Relaxed crystal structures

LiIrSn2 (Cmcm), relaxed in r2SCAN:
{"group": "Cmcm", "cell": {"a": 4.163, "b": 10.222, "c": 7.558}, "sites": [["Li", "4c", 0, 0.0691, 0.25], ["Ir", "4c", 0, 0.789, 0.25], ["Sn", "8f", 0, 0.3597, 0.0432]]}

LiIrSn2 (Fm-3m), relaxed in r2SCAN:
{"group": "Fm-3m", "cell": {"a": 6.545}, "sites": [["Ir", "4a", 0, 0, 0], ["Li", "4b", 0.5, 0.5, 0.5], ["Sn", "8c", 0.25, 0.25, 0.25]]}

La3NiIr2 (Pnma), relaxed in r2SCAN:
{"group": "Pnma", "cell": {"a": 11.853, "b": 4.143, "c": 11.724}, "sites": [["La", "4c", 0.0571, 0.25, 0.1246], ["La", "4c", 0.2057, 0.25, 0.8129], ["La", "4c", 0.3818, 0.25, 0.0612], ["Ni", "4c", 0.1276, 0.25, 0.3714], ["Ir", "4c", 0.3196, 0.25, 0.4867], ["Ir", "4c", 0.4821, 0.25, 0.8163]]}

La3NiIr2 (Pnma), relaxed in PBEsol:
{"group": "Pnma", "cell": {"a": 11.619, "b": 4.112, "c": 11.52}, "sites": [["La", "4c", 0.0545, 0.25, 0.1245], ["La", "4c", 0.209, 0.25, 0.8083], ["La", "4c", 0.3793, 0.25, 0.0601], ["Ni", "4c", 0.1273, 0.25, 0.3724], ["Ir", "4c", 0.3186, 0.25, 0.4907], ["Ir", "4c", 0.4845, 0.25, 0.8129]]}

SrIr2Ga3 (Cmcm), relaxed in r2SCAN:
{"group": "Cmcm", "cell": {"a": 10.163, "b": 7.833, "c": 5.659}, "sites": [["Sr", "4c", 0, 0.16, 0.25], ["Ir", "8e", 0.2991, 0, 0], ["Ga", "4c", 0, 0.5634, 0.25], ["Ga", "8g", 0.1903, 0.7808, 0.25]]}

La3NiIr2 (Cmcm), relaxed in r2SCAN:
{"group": "Cmcm", "cell": {"a": 4.034, "b": 11.251, "c": 12.555}, "sites": [["La", "4c", 0, 0.1474, 0.25], ["La", "8f", 0, 0.8647, 0.0785], ["Ni", "4c", 0, 0.4368, 0.25], ["Ir", "8f", 0, 0.5874, 0.0874]]}
